Relaxed surfaces of Ni2InO4 (Fd-3m)

Miller indices refer to the conventional cell with roughly a = 8.5 Å. A slab's termination, or an adsorbate's site, needn't be the most stable one. Unless it was free, the lattice is the bulk crystal's, which may come from another functional.

A (311) slab with O2H added as an adsorbate (HIn16Ni32O66, net moment 46.9 μB), relaxed in RPBE with the first 57 atoms held:
115
Lattice="10.6131 0 0 3.5377 11.7332 0 0 0 24.791" pbc="T T F"
O 5.672 1.838 6.379
O 5.528 5.006 6.444
Ni 4.582 6.641 6.364
O 8.129 10.001 6.396
O 6.278 7.463 6.492
O 11.562 7.733 6.58
O 9.832 1.806 6.726
In 7.758 2.299 6.853
O 10.69 4.674 6.863
In 9.607 8.449 6.856
O 12.524 10.731 7.003
Ni 7.051 5.87 7.228
Ni 12.17 5.901 7.206
Ni 10.534 0.068 7.333
Ni 11.38 2.935 7.268
In 4.52 3.339 7.345
Ni 13.076 8.874 7.257
Ni 9.143 11.64 7.305
In 6.376 9.398 7.422
O 1.488 1.16 7.605
O 2.469 3.927 7.57
O 3.256 7.013 7.619
O 4.355 10.045 7.714
O 7.885 4.226 7.801
O 8.669 6.743 7.82
O 10.023 10.057 8.204
O 7.211 0.791 8.254
Ni 9.696 5.04 8.444
Ni 11.636 10.91 8.706
O 4.622 0.219 9.079
O 10.736 3.426 9.141
O 11.53 5.898 9.134
O 9.756 0.022 9.233
O 6.365 6.059 9.172
O 12.568 9.243 9.191
In 2.612 0.834 9.395
O 5.353 3.216 9.352
O 7.219 9.036 9.39
In 4.358 6.659 9.467
Ni 1.741 4.281 9.826
Ni 6.989 4.284 9.781
Ni 7.957 7.211 9.792
Ni 6.158 1.325 9.873
Ni 3.671 10.102 9.856
Ni 8.9 10.12 9.892
In 9.612 1.929 10.114
O 8.682 5.333 10.15
In 11.551 7.705 10.253
O 10.598 11.196 10.38
O 2.579 2.646 10.522
O 7.656 2.559 10.461
O 3.337 5.17 10.535
O 9.561 8.249 10.505
O 4.504 8.414 10.585
O 5.3 11.055 10.614
Ni 4.363 3.474 11.129
Ni 6.25 9.326 11.162
O 5.31 1.745 11.665
O 6.108 4.392 11.707
O 7.272 7.635 11.744
O 11.662 4.547 11.786
O 8.031 10.159 11.763
O 13.575 10.238 11.835
O 10.622 1.611 11.92
In 9.663 5.072 12.045
O 12.551 7.461 12.138
In 11.621 10.87 12.172
Ni 1.702 2.682 12.404
Ni 6.935 2.695 12.432
Ni 4.452 11.479 12.425
Ni 2.651 5.582 12.496
Ni 3.626 8.511 12.51
Ni 8.88 8.516 12.455
In 6.249 6.154 12.833
In 4.454 0.235 12.887
O 3.386 3.757 12.896
O 5.267 9.568 12.935
O 7.93 1.042 13.051
O 8.648 3.56 13.133
O 4.238 6.729 13.1
O 9.714 6.892 13.145
O 10.508 9.367 13.142
O 2.449 0.862 13.22
Ni 9.571 1.897 13.603
Ni 11.547 7.752 13.85
O 10.471 0.287 14.057
O 11.178 2.757 14.109
O 6.221 2.705 14.505
O 1.957 6.043 14.481
O 2.766 8.55 14.507
O 7.334 5.881 14.655
O 8.166 8.873 14.687
O 9.119 11.629 14.675
Ni 7.137 0.986 14.946
In 4.222 3.363 14.859
In 6.093 9.389 14.94
Ni 1.463 1.163 14.989
Ni 9.011 6.954 15.04
Ni 9.852 9.868 15.009
Ni 8.014 3.932 15.069
Ni 3.614 6.881 15.052
O 8.656 2.058 15.292
In 11.599 4.364 15.45
O 10.526 8.129 15.416
In 13.465 10.487 15.427
O 11.39 10.989 15.552
O 9.661 5.126 15.772
O 4.393 5.305 15.76
O 5.216 7.631 15.797
O 2.471 2.797 15.897
O 4.94 10.895 15.893
Ni 6.102 5.998 16.169
O 6.999 4.525 16.901
H 8.737 5.363 17.007
O 7.869 5.469 17.58

A (311) slab with O2H added as an adsorbate (HIn16Ni32O66, net moment 46.9 μB), relaxed in RPBE with the first 57 atoms held:
115
Lattice="10.6131 0 0 3.5377 11.7332 0 0 0 24.791" pbc="T T F"
O 5.672 1.838 6.379
O 5.528 5.006 6.444
Ni 4.582 6.641 6.364
O 8.129 10.001 6.396
O 6.278 7.463 6.492
O 11.562 7.733 6.58
O 9.832 1.806 6.726
In 7.758 2.299 6.853
O 10.69 4.674 6.863
In 9.607 8.449 6.856
O 12.524 10.731 7.003
Ni 7.051 5.87 7.228
Ni 12.17 5.901 7.206
Ni 10.534 0.068 7.333
Ni 11.38 2.935 7.268
In 4.52 3.339 7.345
Ni 13.076 8.874 7.257
Ni 9.143 11.64 7.305
In 6.376 9.398 7.422
O 1.488 1.16 7.605
O 2.469 3.927 7.57
O 3.256 7.013 7.619
O 4.355 10.045 7.714
O 7.885 4.226 7.801
O 8.669 6.743 7.82
O 10.023 10.057 8.204
O 7.211 0.791 8.254
Ni 9.696 5.04 8.444
Ni 11.636 10.91 8.706
O 4.622 0.219 9.079
O 10.736 3.426 9.141
O 11.53 5.898 9.134
O 9.756 0.022 9.233
O 6.365 6.059 9.172
O 12.568 9.243 9.191
In 2.612 0.834 9.395
O 5.353 3.216 9.352
O 7.219 9.036 9.39
In 4.358 6.659 9.467
Ni 1.741 4.281 9.826
Ni 6.989 4.284 9.781
Ni 7.957 7.211 9.792
Ni 6.158 1.325 9.873
Ni 3.671 10.102 9.856
Ni 8.9 10.12 9.892
In 9.612 1.929 10.114
O 8.682 5.333 10.15
In 11.551 7.705 10.253
O 10.598 11.196 10.38
O 2.579 2.646 10.522
O 7.656 2.559 10.461
O 3.337 5.17 10.535
O 9.561 8.249 10.505
O 4.504 8.414 10.585
O 5.3 11.055 10.614
Ni 4.363 3.474 11.129
Ni 6.25 9.326 11.162
O 5.312 1.743 11.671
O 6.1 4.38 11.695
O 11.669 4.555 11.793
O 7.271 7.619 11.759
O 8.03 10.156 11.755
O 13.571 10.241 11.829
O 10.636 1.604 11.911
In 9.681 5.126 12.045
O 12.531 7.456 12.152
In 11.619 10.872 12.17
Ni 1.717 2.684 12.405
Ni 6.949 2.696 12.419
Ni 4.455 11.477 12.416
Ni 2.65 5.589 12.507
Ni 3.616 8.516 12.508
Ni 8.868 8.524 12.473
In 6.234 6.131 12.833
In 4.461 0.232 12.886
O 3.407 3.776 12.899
O 5.258 9.591 12.933
O 7.944 1.047 13.043
O 8.675 3.557 13.08
O 4.232 6.742 13.104
O 10.496 9.384 13.142
O 2.455 0.848 13.213
O 9.713 6.91 13.198
Ni 9.597 1.891 13.581
Ni 11.519 7.757 13.868
O 10.481 0.28 14.042
O 11.206 2.746 14.099
O 1.972 6.035 14.512
O 2.723 8.558 14.502
O 6.272 2.741 14.55
O 7.293 5.729 14.642
O 8.149 8.932 14.611
O 9.126 11.645 14.676
Ni 7.155 0.99 14.943
In 4.275 3.463 14.87
In 6.113 9.495 14.924
Ni 1.479 1.163 14.985
Ni 8.071 3.901 14.982
Ni 9.843 9.879 15.007
Ni 3.623 6.928 15.057
Ni 8.951 6.949 15.118
O 8.689 2.063 15.272
In 11.609 4.352 15.45
O 10.516 8.157 15.431
In 13.466 10.494 15.428
O 11.39 10.994 15.553
O 9.632 5.008 15.772
O 4.544 5.395 15.76
O 5.149 7.788 15.797
O 2.52 2.845 15.884
O 4.946 10.965 15.905
Ni 6.185 6.253 16.175
O 7.747 6.959 16.938
H 8.719 5.293 16.988
O 7.924 5.662 17.563

A (311) slab with O2H added as an adsorbate (HIn16Ni32O66, net moment 44.9 μB), relaxed in RPBE with the first 57 atoms held:
115
Lattice="10.6131 0 0 3.5377 11.7332 0 0 0 24.791" pbc="T T F"
O 5.672 1.838 6.379
O 5.528 5.006 6.444
Ni 4.582 6.641 6.364
O 8.129 10.001 6.396
O 6.278 7.463 6.492
O 11.562 7.733 6.58
O 9.832 1.806 6.726
In 7.758 2.299 6.853
O 10.69 4.674 6.863
In 9.607 8.449 6.856
O 12.524 10.731 7.003
Ni 7.051 5.87 7.228
Ni 12.17 5.901 7.206
Ni 10.534 0.068 7.333
Ni 11.38 2.935 7.268
In 4.52 3.339 7.345
Ni 13.076 8.874 7.257
Ni 9.143 11.64 7.305
In 6.376 9.398 7.422
O 1.488 1.16 7.605
O 2.469 3.927 7.57
O 3.256 7.013 7.619
O 4.355 10.045 7.714
O 7.885 4.226 7.801
O 8.669 6.743 7.82
O 10.023 10.057 8.204
O 7.211 0.791 8.254
Ni 9.696 5.04 8.444
Ni 11.636 10.91 8.706
O 4.622 0.219 9.079
O 10.736 3.426 9.141
O 11.53 5.898 9.134
O 9.756 0.022 9.233
O 6.365 6.059 9.172
O 12.568 9.243 9.191
In 2.612 0.834 9.395
O 5.353 3.216 9.352
O 7.219 9.036 9.39
In 4.358 6.659 9.467
Ni 1.741 4.281 9.826
Ni 6.989 4.284 9.781
Ni 7.957 7.211 9.792
Ni 6.158 1.325 9.873
Ni 3.671 10.102 9.856
Ni 8.9 10.12 9.892
In 9.612 1.929 10.114
O 8.682 5.333 10.15
In 11.551 7.705 10.253
O 10.598 11.196 10.38
O 2.579 2.646 10.522
O 7.656 2.559 10.461
O 3.337 5.17 10.535
O 9.561 8.249 10.505
O 4.504 8.414 10.585
O 5.3 11.055 10.614
Ni 4.363 3.474 11.129
Ni 6.25 9.326 11.162
O 5.309 1.745 11.664
O 6.11 4.394 11.71
O 7.27 7.638 11.74
O 11.662 4.545 11.786
O 8.03 10.162 11.76
O 13.575 10.237 11.835
O 10.617 1.609 11.922
In 9.663 5.066 12.043
O 12.553 7.455 12.136
In 11.622 10.87 12.172
Ni 1.7 2.68 12.406
Ni 6.932 2.696 12.433
Ni 4.45 11.477 12.426
Ni 2.65 5.579 12.496
Ni 3.626 8.505 12.511
Ni 8.88 8.519 12.454
In 6.256 6.158 12.83
In 4.452 0.236 12.887
O 3.385 3.76 12.903
O 5.267 9.564 12.934
O 7.925 1.042 13.052
O 8.644 3.562 13.138
O 4.24 6.717 13.109
O 9.714 6.889 13.142
O 10.513 9.364 13.141
O 2.446 0.86 13.22
Ni 9.566 1.894 13.605
Ni 11.545 7.75 13.848
O 10.466 0.283 14.058
O 11.174 2.752 14.11
O 6.21 2.706 14.501
O 1.951 6.038 14.477
O 2.768 8.541 14.502
O 7.339 5.935 14.676
O 8.167 8.878 14.67
O 9.118 11.626 14.674
Ni 7.133 0.985 14.945
In 4.212 3.367 14.87
In 6.093 9.378 14.935
Ni 1.462 1.161 14.989
Ni 9.024 6.949 15.022
Ni 9.85 9.864 15.007
Ni 8.01 3.93 15.07
Ni 3.6 6.873 15.057
O 8.65 2.056 15.293
In 11.59 4.36 15.449
O 10.533 8.132 15.424
In 13.463 10.479 15.425
O 11.387 10.985 15.549
O 9.651 5.117 15.767
O 4.338 5.3 15.829
O 5.198 7.618 15.789
O 2.461 2.791 15.9
O 4.937 10.878 15.891
Ni 6.069 5.984 16.125
O 6.957 4.505 16.845
H 8.701 5.285 17.061
O 7.84 5.346 17.629
